Relaxed structures from a DFT study of an O vacancy near the interface of amorphous HfO2 on amorphous InGa3Zn2O8

They can include metastable forms and reference structures, such as a clean host or a free molecule. Learned potentials proposed many of the starting structures, and made any amorphous part.

A reaction's end (Ga30HHf40In10O159Zn20, charge +1), relaxed in r2SCAN:
260
Lattice="11 0 0 0 11 0 0 0 25.96" pbc="T T T"
O 0.966 1.211 0.176
Ga 0.911 4.914 0.166
O 4.275 0.028 0.626
O 4.455 5.828 0.608
O 0.643 7.757 0.645
Ga 1.791 9.163 0.586
O 3.508 8.488 0.811
In 9.623 2.609 1.044
O 10.242 5.581 1.003
Zn 4.854 1.942 1.073
O 7.694 9.944 1.307
Zn 7.333 0.832 1.738
O 1.861 5.442 1.695
O 7.108 5.728 1.815
O 9.027 7.684 1.77
Zn 6.994 7.877 1.764
In 9.75 9.907 1.83
O 0.984 10.285 1.825
Ga 1.429 1.259 2.026
Ga 4.506 9.774 2.045
O 3.186 2.02 2.151
O 6.415 2.536 2.156
O 0.551 2.955 2.268
Ga 0.624 6.722 2.329
O 9.346 0.957 2.428
In 3.57 6.687 2.4
Ga 8.885 5.631 2.566
Zn 2.607 3.781 2.721
O 9.022 3.764 2.725
Zn 5.96 4.367 2.781
O 5.234 8.063 2.825
O 5.754 0.028 2.942
O 1.829 7.917 2.98
O 4.194 4.854 3.395
O 3.347 10.172 3.417
O 10.594 5.863 3.573
Zn 4.053 0.993 3.704
Ga 1.549 9.669 3.7
Zn 7.825 2.676 3.799
Ga 0.038 4.011 3.778
O 10.232 9.579 3.883
O 1.192 0.696 3.98
O 8.166 6.205 4.246
Ga 6.725 10.667 4.445
In 10.127 0.755 4.532
O 1.789 4.213 4.509
In 9.061 8.021 4.642
O 7.096 8.902 4.644
Ga 5.428 7.914 4.703
O 6.532 3.749 4.79
O 8.029 0.985 4.937
O 3.391 6.853 4.869
O 10.196 2.942 5.033
O 3.701 2.04 5.209
Ga 3.335 5.013 5.174
Ga 7.231 5.271 5.52
O 1.57 9.247 5.528
O 5.885 6.475 5.705
O 5.859 0.251 5.954
In 1.925 1.304 5.991
Zn 5.103 2.97 6.099
Ga 2.734 7.997 6.127
O 4.543 8.698 6.309
O 10.863 0.344 6.555
O 9.748 7.959 6.569
Ga 7.446 1.06 6.803
Ga 10.461 3.425 6.8
O 4.056 4.532 6.823
Zn 0.082 9.335 6.771
Ga 4.725 10.383 7.098
O 7.935 5.195 7.224
O 1.099 2.727 7.29
O 10.519 5.178 7.301
O 3.013 0.022 7.367
Zn 5.636 7.251 7.412
O 6.345 2.384 7.486
O 9.13 2.329 7.595
Ga 9.115 6.621 7.664
O 1.998 7.491 7.736
O 8.356 10.752 7.795
Ga 9.964 0.654 8.239
Zn 0.913 5.909 8.294
O 7.386 7.645 8.256
O 5.808 10.457 8.567
In 7.713 3.623 8.66
O 0.386 9.893 8.707
Ga 4.207 4.674 8.764
O 4.532 6.663 8.881
Ga 7.446 9.434 8.866
Ga 2.213 10.379 8.913
Zn 1.76 2.672 9.023
Zn 5.462 1.549 9.128
O 3.78 2.872 9.14
O 10.198 6.928 9.247
Ga 2.846 7.422 9.459
O 6.02 4.633 9.588
O 2.355 5.493 9.6
O 3.484 9.209 9.572
O 1.969 0.808 10.005
O 7.171 2.051 10.046
Ga 10.713 8.727 10.039
O 9.909 1.05 10.092
In 6.323 6.666 10.178
O 8.936 9.36 10.16
O 8.852 4.184 10.463
O 6.41 8.868 10.491
O 1.346 7.898 10.615
Ga 9.537 5.902 10.698
Ga 4.853 9.911 10.713
O 4.874 0.729 10.778
O 1.11 3.168 10.763
Ga 8.274 0.931 11.008
Zn 0.498 0.493 11.178
In 3.357 2.028 11.194
O 8.129 6.884 11.222
Ga 1.833 4.837 11.39
Zn 7.173 3.482 11.51
O 3.535 4.066 11.668
O 10.977 5.367 11.687
Ga 7.934 8.82 11.706
O 5.082 6.736 11.869
O 0.095 9.662 11.883
In 10.24 3.143 11.969
O 7.668 10.698 12.235
O 4.484 9.405 12.427
O 8.312 2.118 12.499
Ga 4.725 5.11 12.497
Ga 1.146 8.107 12.506
O 2.108 6.401 12.822
O 0.007 1.339 12.89
O 2.863 1.027 12.965
O 6.203 4.129 12.965
Zn 5.672 8.093 13.213
O 1.328 3.817 13.326
O 10.582 7.474 13.414
O 7.571 8.288 13.414
Zn 10.351 10.43 13.487
Zn 3.439 10.28 13.667
O 9.724 4.202 13.783
Hf 0.233 5.575 13.827
Hf 7.41 0.832 14.075
Hf 1.602 2.061 14.076
O 2.103 8.675 14.108
O 4.269 5.284 14.348
Zn 8.92 7.537 14.545
O 5.732 2.04 14.699
Hf 3.167 6.962 14.703
O 8.882 10.69 14.761
Hf 5.676 4.034 15.011
O 4.907 7.987 15.003
O 0.422 10.669 15.126
O 8.5 2.157 15.337
O 1.634 5.722 15.326
O 6.091 10.64 15.312
O 3.078 2.545 15.524
O 7.268 5.098 15.556
O 10.036 5.989 15.585
O 3.258 10.653 15.572
Hf 9.068 4.131 15.732
O 0.506 2.075 15.796
Hf 9.937 0.834 16.126
Hf 4.606 1.027 16.111
O 7.952 7.923 16.198
Hf 1.573 9.461 16.182
Hf 6.165 8.886 16.449
O 2.685 7.671 16.629
O 10.97 8.122 16.764
O 5.406 3.933 17.017
O 10.923 4.085 16.988
Hf 0.62 6.199 17.007
Hf 1.833 2.957 17.164
O 5.45 7.203 17.548
O 5.946 1.192 17.634
O 10.102 10.397 17.577
O 8.402 4.293 17.672
Hf 6.822 5.663 17.764
Hf 9.137 8.509 17.797
O 9.509 1.837 17.915
O 3.483 1.87 17.926
O 2.164 4.843 17.94
O 4.957 9.703 18.039
O 7.491 9.719 17.95
O 2.224 10.042 17.963
Hf 3.655 8.117 18.444
O 1.034 1.695 18.6
O 8.22 6.854 18.684
Hf 5.295 2.847 18.773
Hf 9.991 3.668 18.826
O 10.717 5.799 18.842
O 1.639 7.56 19.054
Hf 6.402 10.941 19.237
Hf 10.102 0.451 19.299
Hf 2.632 0.485 19.363
O 6.044 4.805 19.384
O 3.834 6.478 19.677
O 10.096 8.46 19.678
O 6.921 2.092 19.801
Hf 1.794 5.641 19.805
O 4.61 0.902 20.015
O 0.717 3.924 20.161
O 8.821 4.528 20.23
O 8.391 10.8 20.189
O 3.175 9.35 20.261
O 0.75 10.725 20.269
O 4.218 3.421 20.405
Hf 9.45 6.479 20.427
O 9.827 2.135 20.525
Hf 0.956 8.72 20.64
O 6.142 9.716 21.008
Hf 4.786 5.296 21.117
O 2.331 1.667 21.18
Hf 7.679 3.206 21.293
O 0.409 6.686 21.251
O 8.002 7.635 21.293
Hf 0.561 2.491 21.513
O 2.672 5.406 21.634
Hf 8.065 9.554 21.788
O 6.67 4.865 21.943
Hf 4.364 9.015 21.906
Hf 4.248 2 21.951
O 5.284 7.147 22.079
O 10.382 9.278 22.258
O 2.129 8.268 22.404
O 6.283 2.107 22.508
O 9.147 5.719 22.451
O 4.231 10.957 22.489
O 4.295 3.944 22.878
Hf 7.258 6.602 22.948
O 8.707 2.92 23.04
O 0.535 3.786 23.046
Hf 1.645 6.389 22.983
O 0.34 1.137 23.228
O 8.581 10.867 23.408
O 7.317 8.638 23.535
Hf 10.502 10.423 23.786
O 3.23 1.698 24.025
Hf 9.639 4.499 23.98
O 4.208 8.991 24.034
H 1.942 9.171 24.059
O 3.188 6.322 24.244
Hf 7.209 2.147 24.399
O 5.87 5.874 24.471
O 6.109 0.278 24.614
Hf 1.365 2.304 24.609
O 0.22 6.038 24.56
Hf 4.143 10.945 24.55
O 1.591 9.813 24.724
Hf 4.241 4.454 24.77
O 8.463 6.263 24.756
Hf 7.527 9.936 25.175
Hf 4.656 7.419 25.288
O 5.523 2.97 25.387
O 8.194 3.732 25.374
O 2.373 3.942 25.393
O 9.642 9.304 25.376
O 10.793 3.476 25.476
O 8.289 1.079 25.784
Hf 9.838 7.246 25.844
Zn 7.053 5.203 25.948
O 6.314 8.371 25.915

A reaction's end (Ga30HHf40In10O159Zn20, charge +1), relaxed in r2SCAN:
260
Lattice="11 0 0 0 11 0 0 0 25.96" pbc="T T T"
O 6.321 8.376 0.009
Ga 0.879 4.907 0.189
O 0.613 1.326 0.314
O 0.682 7.892 0.65
Ga 1.822 9.307 0.559
O 4.236 10.989 0.644
O 4.522 5.74 0.727
O 3.48 8.461 0.912
Zn 4.748 1.887 0.993
O 10.26 5.812 0.951
In 9.716 2.478 1.069
O 7.664 9.98 1.331
Zn 7.266 0.884 1.718
O 1.835 5.489 1.71
O 7.182 5.883 1.719
Zn 7.086 7.973 1.81
In 9.746 9.874 1.878
O 0.993 10.338 1.893
Ga 1.373 1.285 2.097
O 6.211 2.618 2.128
Zn 5.72 4.581 2.119
Ga 4.493 9.776 2.093
O 3.128 2.022 2.157
Ga 0.485 6.769 2.25
O 9.093 7.81 2.296
O 0.553 3.011 2.362
O 9.309 0.907 2.464
O 8.856 3.716 2.546
Ga 8.889 5.589 2.542
In 3.449 6.772 2.485
Zn 2.639 3.832 2.7
O 5.223 8.08 2.863
O 5.741 0.064 2.976
O 1.661 7.89 3.108
O 4.238 4.903 3.378
O 3.31 10.17 3.451
Zn 7.545 2.84 3.646
O 10.583 5.785 3.556
Zn 4.019 1.007 3.703
Ga 1.473 9.682 3.73
Ga 0.174 4.061 3.878
O 1.16 0.752 4.036
O 10.284 9.68 4
O 8.157 6.079 4.274
In 10.075 0.834 4.515
In 9.077 7.958 4.487
Ga 6.736 10.666 4.457
O 1.902 4.242 4.556
Ga 5.465 7.902 4.711
O 7.115 8.901 4.654
O 8.001 1.006 4.922
O 3.421 6.894 4.857
O 10.23 2.983 5.032
O 6.572 3.584 5.078
Ga 3.458 5.049 5.169
O 3.675 1.969 5.266
Ga 7.203 5.205 5.541
O 1.609 9.33 5.585
O 5.872 6.444 5.71
O 5.867 0.241 5.971
In 1.894 1.245 6.018
Ga 2.746 8.032 6.117
Zn 5.054 2.904 6.171
O 4.567 8.697 6.319
O 10.818 0.348 6.549
O 9.739 7.913 6.452
Zn 0.01 9.337 6.689
Ga 7.448 1.11 6.768
Ga 10.443 3.416 6.806
O 4.07 4.533 6.843
Ga 4.734 10.382 7.108
O 1.057 2.668 7.312
O 7.931 5.202 7.26
O 10.531 5.165 7.291
O 3.027 0.02 7.394
Zn 5.651 7.237 7.413
O 6.311 2.333 7.566
O 9.091 2.327 7.569
Ga 9.116 6.627 7.615
O 2.034 7.452 7.71
O 8.323 10.766 7.777
Ga 9.935 0.647 8.214
O 7.401 7.658 8.226
Zn 0.926 5.902 8.273
O 5.783 10.414 8.601
In 7.689 3.618 8.669
O 0.386 9.852 8.66
Ga 4.206 4.673 8.78
Ga 7.445 9.433 8.85
O 4.547 6.665 8.886
Ga 2.199 10.352 8.907
Zn 1.768 2.671 9.021
O 3.771 2.874 9.145
Zn 5.471 1.53 9.169
O 10.2 6.923 9.205
Ga 2.852 7.406 9.445
O 6.013 4.633 9.591
O 2.367 5.48 9.593
O 3.467 9.191 9.578
O 1.955 0.791 9.983
Ga 10.716 8.713 10.009
O 9.918 1.033 10.05
O 7.18 2.056 10.08
O 8.943 9.357 10.129
In 6.332 6.657 10.184
O 8.867 4.176 10.441
O 6.425 8.847 10.485
O 1.338 7.865 10.593
Ga 9.56 5.889 10.671
Ga 4.865 9.895 10.689
O 4.851 0.716 10.782
O 1.137 3.161 10.767
Ga 8.305 0.934 11.007
Zn 0.495 0.472 11.157
In 3.332 2.017 11.197
O 8.155 6.878 11.187
Ga 1.853 4.833 11.403
Zn 7.221 3.479 11.542
O 3.553 4.051 11.674
O 10.982 5.349 11.683
Ga 7.955 8.818 11.686
O 5.097 6.709 11.874
O 0.091 9.633 11.855
In 10.273 3.152 11.996
O 7.686 10.694 12.214
O 4.516 9.39 12.408
O 8.359 2.11 12.498
Ga 4.75 5.082 12.513
Ga 1.151 8.078 12.487
O 2.116 6.362 12.807
O 2.853 0.986 12.948
O 0.011 1.317 12.853
O 6.24 4.127 12.98
Zn 5.702 8.081 13.2
O 1.318 3.777 13.332
O 10.601 7.449 13.409
O 7.603 8.268 13.386
Zn 10.379 10.413 13.474
Zn 3.457 10.249 13.65
O 9.727 4.206 13.795
Hf 0.251 5.557 13.852
Hf 7.426 0.818 14.075
Hf 1.599 2.009 14.084
O 2.123 8.648 14.065
O 4.293 5.259 14.36
Zn 8.942 7.512 14.535
O 5.745 2.029 14.7
Hf 3.192 6.948 14.692
O 8.913 10.679 14.736
Hf 5.712 4.021 15.036
O 4.937 7.961 14.985
O 0.486 10.716 15.085
O 8.5 2.145 15.329
O 1.663 5.709 15.345
O 6.126 10.623 15.294
O 3.075 2.496 15.508
O 7.301 5.075 15.589
O 10.069 5.97 15.605
O 3.294 10.608 15.559
O 0.473 2.119 15.777
Hf 9.111 4.114 15.769
Hf 9.949 0.834 16.107
Hf 4.615 1.003 16.107
O 7.973 7.916 16.168
Hf 1.581 9.454 16.171
Hf 6.183 8.87 16.434
O 2.731 7.678 16.599
O 0.004 8.105 16.735
O 5.417 3.917 17.037
O 10.954 4.094 17.018
Hf 0.679 6.194 17.055
Hf 1.838 2.959 17.156
O 5.487 7.164 17.547
O 10.107 10.38 17.526
O 5.944 1.178 17.631
O 8.438 4.269 17.698
Hf 6.848 5.608 17.801
Hf 9.152 8.495 17.766
O 9.517 1.821 17.893
O 3.489 1.852 17.907
O 7.502 9.698 17.942
O 2.144 10.07 17.943
O 2.186 4.805 17.991
O 4.961 9.675 17.985
Hf 3.713 8.044 18.425
O 1.035 1.744 18.591
O 8.236 6.843 18.693
Hf 5.28 2.82 18.803
Hf 10.041 3.635 18.866
O 10.753 5.753 18.885
O 1.677 7.472 18.961
Hf 6.409 10.927 19.23
Hf 10.082 0.415 19.268
Hf 2.651 0.494 19.341
O 6.074 4.747 19.424
O 10.165 8.44 19.584
O 3.846 6.423 19.683
O 6.921 2.061 19.799
Hf 1.795 5.587 19.886
O 4.613 0.902 20.009
O 3.228 9.355 20.141
O 8.841 4.513 20.233
O 0.745 10.747 20.246
O 8.395 10.772 20.189
O 0.721 3.893 20.288
O 4.183 3.417 20.43
Hf 9.472 6.484 20.418
O 9.83 2.089 20.483
Hf 1.048 8.726 20.481
O 6.128 9.754 21.003
O 2.34 1.615 21.153
Hf 4.769 5.284 21.165
O 0.436 6.762 21.247
Hf 7.65 3.221 21.278
O 8.094 7.713 21.337
Hf 0.539 2.333 21.535
O 2.663 5.517 21.734
Hf 4.336 9.008 21.906
Hf 8.001 9.622 21.851
Hf 4.208 1.987 21.996
O 6.66 4.876 21.978
O 5.306 7.16 22.013
O 10.446 9.259 22.129
O 2.251 8.382 22.232
O 9.143 5.704 22.419
O 6.238 2.105 22.494
O 4.179 10.939 22.524
H 10.515 8.423 22.736
O 4.266 3.948 22.902
Hf 7.244 6.649 22.931
O 8.695 2.838 22.974
Hf 1.67 6.641 23.048
O 0.466 3.557 23.111
O 0.412 0.983 23.244
O 7.197 8.684 23.536
O 8.74 10.715 23.509
Hf 9.617 4.435 23.902
Hf 10.727 10.246 23.948
O 3.146 1.701 24.04
O 4.266 8.913 24.038
Hf 7.093 2.197 24.405
O 3.145 6.351 24.375
O 0.306 5.905 24.507
O 5.822 5.945 24.466
Hf 3.892 10.85 24.558
O 6.042 0.28 24.661
Hf 1.263 2.267 24.65
O 8.505 6.449 24.691
Hf 4.174 4.479 24.786
O 1.814 10.191 24.899
O 8.039 3.88 25.135
Hf 7.484 9.988 25.177
O 5.42 2.979 25.396
Hf 4.661 7.443 25.38
Hf 10.12 7.385 25.438
O 10.687 3.545 25.515
O 2.335 3.877 25.452
O 9.673 9.428 25.587
O 8.197 1.215 25.844
Zn 7.193 5.45 25.836

A reaction's end (Ga30HHf40In10O159Zn20, charge +1), relaxed in r2SCAN:
260
Lattice="11 0 0 0 11 0 0 0 25.96" pbc="T T T"
O 6.316 8.369 0.004
Ga 0.893 4.886 0.182
O 0.64 1.34 0.351
Ga 1.826 9.328 0.546
O 4.235 10.986 0.649
O 4.526 5.735 0.736
O 0.667 7.922 0.688
O 3.477 8.456 0.91
Zn 4.753 1.882 0.983
O 10.259 5.819 0.953
In 9.731 2.463 1.078
O 7.693 9.965 1.32
Zn 7.274 0.87 1.706
O 1.831 5.492 1.697
O 7.189 5.876 1.713
Zn 7.093 7.968 1.796
In 9.768 9.864 1.847
O 0.997 10.335 1.899
Ga 1.389 1.291 2.116
O 6.21 2.615 2.131
Zn 5.715 4.575 2.103
Ga 4.496 9.771 2.088
O 3.144 2.025 2.168
Ga 0.499 6.771 2.263
O 9.104 7.803 2.279
O 0.568 3.022 2.379
O 9.327 0.891 2.467
O 8.864 3.71 2.547
Ga 8.887 5.582 2.547
In 3.462 6.769 2.473
Zn 2.642 3.834 2.706
O 5.231 8.079 2.859
O 5.757 0.055 2.967
O 1.679 7.875 3.13
O 4.242 4.905 3.378
O 3.319 10.17 3.451
Zn 7.541 2.837 3.638
O 10.582 5.785 3.553
Zn 4.037 1.006 3.701
Ga 1.483 9.674 3.729
Ga 0.18 4.064 3.891
O 1.167 0.748 4.04
O 10.293 9.666 3.987
O 8.16 6.081 4.272
In 10.08 0.822 4.513
In 9.082 7.959 4.477
Ga 6.744 10.658 4.453
O 1.908 4.263 4.561
Ga 5.464 7.893 4.709
O 7.12 8.893 4.65
O 8.007 0.997 4.92
O 3.446 6.902 4.859
O 10.238 2.977 5.035
O 6.58 3.581 5.077
Ga 3.47 5.057 5.169
O 3.679 1.964 5.266
Ga 7.211 5.201 5.542
O 1.617 9.329 5.586
O 5.883 6.441 5.713
O 5.871 0.236 5.963
In 1.901 1.234 6.02
Ga 2.756 8.034 6.119
Zn 5.058 2.902 6.17
O 4.577 8.696 6.322
O 9.746 7.904 6.444
O 10.82 0.338 6.546
Zn 0.017 9.325 6.691
Ga 7.452 1.103 6.765
Ga 10.448 3.408 6.81
O 4.077 4.532 6.841
Ga 4.743 10.38 7.108
O 1.061 2.655 7.312
O 7.942 5.195 7.258
O 10.54 5.158 7.288
O 3.034 0.013 7.396
Zn 5.658 7.234 7.415
O 6.315 2.326 7.562
O 9.094 2.319 7.568
Ga 9.121 6.625 7.614
O 2.039 7.448 7.707
O 8.328 10.756 7.769
Ga 9.937 0.637 8.211
O 7.409 7.654 8.221
Zn 0.93 5.897 8.276
O 5.792 10.414 8.598
In 7.692 3.611 8.669
O 0.39 9.845 8.659
Ga 4.209 4.67 8.78
Ga 7.449 9.427 8.85
O 4.549 6.662 8.884
Ga 2.203 10.346 8.909
Zn 1.772 2.667 9.022
O 3.774 2.87 9.143
Zn 5.472 1.53 9.17
O 10.204 6.918 9.203
Ga 2.854 7.401 9.446
O 6.015 4.629 9.583
O 2.37 5.476 9.593
O 3.472 9.186 9.576
O 1.955 0.787 9.98
O 9.918 1.022 10.046
Ga 10.719 8.71 10.014
O 7.181 2.05 10.078
O 8.944 9.35 10.128
In 6.33 6.65 10.188
O 8.867 4.171 10.437
O 6.425 8.841 10.48
O 1.341 7.859 10.594
Ga 9.56 5.883 10.669
Ga 4.866 9.89 10.693
O 4.848 0.712 10.779
O 1.136 3.157 10.763
Ga 8.307 0.93 11.008
Zn 0.496 0.467 11.156
In 3.33 2.012 11.203
O 8.156 6.873 11.183
Ga 1.851 4.825 11.408
Zn 7.221 3.473 11.543
O 3.551 4.046 11.673
O 10.98 5.343 11.682
Ga 7.952 8.812 11.687
O 5.091 6.706 11.872
O 0.091 9.626 11.854
In 10.272 3.148 12.002
O 7.685 10.687 12.212
O 4.517 9.386 12.409
O 8.357 2.106 12.496
Ga 4.742 5.081 12.517
Ga 1.149 8.068 12.492
O 0.003 1.31 12.846
O 2.114 6.353 12.812
O 2.842 0.974 12.944
O 6.236 4.126 12.975
Zn 5.696 8.074 13.208
O 1.309 3.763 13.329
O 10.596 7.441 13.408
O 7.598 8.258 13.384
Zn 10.378 10.411 13.473
Zn 3.458 10.242 13.653
O 9.72 4.201 13.798
Hf 0.245 5.548 13.855
Hf 7.419 0.807 14.08
Hf 1.589 1.994 14.09
O 2.117 8.639 14.071
O 4.291 5.255 14.363
Zn 8.931 7.498 14.54
O 5.737 2.024 14.698
Hf 3.183 6.94 14.706
O 8.915 10.674 14.735
Hf 5.714 4.016 15.035
O 4.922 7.959 14.988
O 0.498 10.736 15.077
O 8.488 2.14 15.329
O 1.654 5.694 15.349
O 6.124 10.619 15.293
O 3.061 2.484 15.508
O 7.302 5.071 15.587
O 10.061 5.968 15.605
O 3.296 10.599 15.556
O 0.455 2.137 15.776
Hf 9.11 4.104 15.779
Hf 9.945 0.836 16.106
Hf 4.612 1.001 16.111
O 7.956 7.906 16.171
Hf 1.574 9.455 16.17
Hf 6.167 8.866 16.448
O 2.703 7.666 16.614
O 10.992 8.109 16.732
O 5.409 3.913 17.029
O 10.948 4.103 17.026
Hf 0.668 6.199 17.055
Hf 1.833 2.968 17.158
O 10.11 10.381 17.522
O 5.94 1.176 17.633
O 5.47 7.169 17.553
O 8.431 4.268 17.702
Hf 6.841 5.621 17.793
Hf 9.138 8.492 17.764
O 9.518 1.829 17.886
O 3.487 1.857 17.908
O 7.495 9.696 17.939
O 2.169 10.067 17.932
O 2.175 4.818 17.997
O 4.952 9.681 17.992
Hf 3.679 8.07 18.444
O 1.035 1.753 18.587
O 8.235 6.836 18.681
Hf 5.277 2.821 18.797
Hf 10.037 3.645 18.873
O 10.75 5.761 18.892
O 1.652 7.509 19.012
Hf 6.41 10.921 19.246
Hf 10.08 0.425 19.26
Hf 2.655 0.487 19.34
O 6.062 4.758 19.413
O 10.13 8.435 19.591
O 3.832 6.435 19.682
O 6.916 2.068 19.8
Hf 1.785 5.609 19.885
O 4.614 0.906 20.016
O 8.838 4.517 20.245
O 3.228 9.372 20.163
O 0.754 10.761 20.22
O 8.388 10.789 20.166
O 0.721 3.901 20.299
O 4.181 3.42 20.426
Hf 9.461 6.485 20.434
O 9.831 2.096 20.477
Hf 0.968 8.746 20.553
O 6.154 9.742 20.996
Hf 4.773 5.289 21.15
O 2.34 1.61 21.158
Hf 7.646 3.216 21.28
O 0.413 6.751 21.28
O 8.048 7.674 21.311
Hf 0.541 2.331 21.531
O 2.667 5.529 21.735
Hf 8.123 9.601 21.832
Hf 4.38 9.028 21.883
Hf 4.21 1.989 21.991
O 6.656 4.87 21.971
O 5.299 7.154 22.018
O 10.332 9.358 22.068
O 2.221 8.404 22.261
O 9.136 5.705 22.448
O 6.236 2.111 22.5
O 4.198 10.947 22.529
O 4.26 3.949 22.896
Hf 7.238 6.649 22.929
O 8.705 2.819 22.965
Hf 1.683 6.646 23.029
O 0.47 3.538 23.121
O 0.388 0.975 23.248
O 7.252 8.677 23.518
O 8.699 10.767 23.512
Hf 10.68 10.196 23.792
Hf 9.623 4.405 23.89
O 3.146 1.697 24.04
H 0.221 8.2 24.037
O 4.297 8.908 24.024
Hf 7.104 2.174 24.401
O 3.136 6.345 24.385
O 0.306 5.89 24.497
O 5.813 5.938 24.468
Hf 3.893 10.84 24.555
O 6.054 0.28 24.685
Hf 1.264 2.23 24.656
O 8.5 6.471 24.716
Hf 4.175 4.468 24.776
O 1.851 10.193 24.891
O 8.034 3.881 25.11
Hf 7.496 9.962 25.16
O 5.426 2.975 25.394
O 2.336 3.862 25.447
Hf 4.655 7.44 25.37
O 10.69 3.544 25.527
Hf 10.136 7.332 25.465
O 9.647 9.376 25.514
Zn 7.187 5.438 25.828
O 8.215 1.237 25.873
